Relaxed crystal structures

Sr3O2I2 (C2/m), relaxed in r2SCAN+rVV10:
{"group": "C2/m", "cell": {"a": 13.586, "b": 4.152, "c": 8.409, "beta": 124.59}, "sites": [["Sr", "2a", 0, 0, 0], ["Sr", "4i", 0.199, 0, 0.7935], ["O", "4i", 0.1949, 0, 0.0733], ["I", "4i", 0.4224, 0, 0.6407]]}

Sr2ZnO2Cl2 (I4/mmm), relaxed in r2SCAN+rVV10:
{"group": "I4/mmm", "cell": {"a": 4.048, "c": 15.136}, "sites": [["Sr", "4e", 0, 0, 0.3924], ["Zn", "2a", 0, 0, 0], ["O", "4c", 0, 0.5, 0], ["Cl", "4e", 0, 0, 0.1821]]}

Sr3Sc2O5Cl2 (I4/mmm), relaxed in r2SCAN+rVV10:
{"group": "I4/mmm", "cell": {"a": 4.097, "c": 23.453}, "sites": [["Sr", "2b", 0, 0, 0.5], ["Sr", "4e", 0, 0, 0.3408], ["Sc", "4e", 0, 0, 0.0838], ["O", "2a", 0, 0, 0], ["O", "8g", 0, 0.5, 0.0947], ["Cl", "4e", 0, 0, 0.2059]]}

Sr2ZnO2Br2 (I4/mmm), relaxed in r2SCAN+rVV10:
{"group": "I4/mmm", "cell": {"a": 4.079, "c": 16.437}, "sites": [["Sr", "4e", 0, 0, 0.4015], ["Zn", "2a", 0, 0, 0], ["O", "4c", 0, 0.5, 0], ["Br", "4e", 0, 0, 0.1785]]}

Sr3Sc2O5I2 (I4/mmm), relaxed in r2SCAN+rVV10:
{"group": "I4/mmm", "cell": {"a": 4.136, "c": 27.51}, "sites": [["Sr", "2b", 0, 0, 0.5], ["Sr", "4e", 0, 0, 0.3661], ["Sc", "4e", 0, 0, 0.0712], ["O", "2a", 0, 0, 0], ["O", "8g", 0, 0.5, 0.0797], ["I", "4e", 0, 0, 0.1939]]}

Sr2ScO3Cl (P4/nmm), relaxed in r2SCAN+rVV10:
{"group": "P4/nmm", "origin": 2, "cell": {"a": 4.066, "c": 14.026}, "sites": [["Sr", "2c", 0.25, 0.25, 0.9037], ["Sr", "2c", 0.25, 0.25, 0.6512], ["Sc", "2c", 0.25, 0.25, 0.2147], ["O", "2c", 0.25, 0.25, 0.0741], ["O", "4f", 0.75, 0.25, 0.2377], ["Cl", "2c", 0.25, 0.25, 0.4258]]}

Sr3Sc2O5I2 (Cmcm), relaxed in r2SCAN+rVV10:
{"group": "Cmcm", "cell": {"a": 27.486, "b": 5.854, "c": 5.849}, "sites": [["Sr", "4c", 0, 0.2412, 0.25], ["Sr", "8g", 0.1338, 0.2506, 0.25], ["Sc", "8g", 0.071, 0.7525, 0.25], ["O", "4c", 0, 0.7859, 0.25], ["O", "8e", 0.0821, 0, 0], ["O", "8e", 0.077, 0.5, 0], ["I", "8g", 0.1939, 0.7482, 0.25]]}

Sr3Sc2O5Te (P4/mmm), relaxed in r2SCAN+rVV10:
{"group": "P4/mmm", "cell": {"a": 4.119, "c": 11.095}, "sites": [["Sr", "1c", 0.5, 0.5, 0], ["Sr", "2h", 0.5, 0.5, 0.3314], ["Sc", "2g", 0, 0, 0.1767], ["O", "1a", 0, 0, 0], ["O", "4i", 0, 0.5, 0.198], ["Te", "1b", 0, 0, 0.5]]}

Sr3Sc2O5I2 (Cmcm), relaxed in r2SCAN:
{"group": "Cmcm", "cell": {"a": 28.299, "b": 5.869, "c": 5.864}, "sites": [["Sr", "4c", 0, 0.2395, 0.25], ["Sr", "8g", 0.1305, 0.2504, 0.25], ["Sc", "8g", 0.0691, 0.7521, 0.25], ["O", "4c", 0, 0.7847, 0.25], ["O", "8e", 0.0798, 0, 0], ["O", "8e", 0.0753, 0.5, 0], ["I", "8g", 0.1897, 0.7482, 0.25]]}

Sr3Sc2O5I2 (Cmmm), relaxed in r2SCAN+rVV10:
{"group": "Cmmm", "cell": {"a": 28.742, "b": 4.136, "c": 4.13}, "sites": [["Sr", "2c", 0.5, 0, 0.5], ["Sr", "4h", 0.3718, 0, 0.5], ["Sc", "4g", 0.0681, 0, 0], ["O", "2a", 0, 0, 0], ["O", "4h", 0.0764, 0, 0.5], ["O", "4g", 0.4238, 0, 0], ["I", "4g", 0.1861, 0, 0]]}

Sr3Sc2O5I2 (I213), relaxed in r2SCAN+rVV10:
{"group": "I2_13", "cell": {"a": 10.143}, "sites": [["Sr", "12b", 0.4236, 0, 0.25], ["Sc", "8a", 0.1051, 0.1051, 0.1051], ["O", "8a", 0.9932, 0.9932, 0.9932], ["O", "12b", 0.1821, 0, 0.25], ["I", "8a", 0.307, 0.307, 0.307]]}
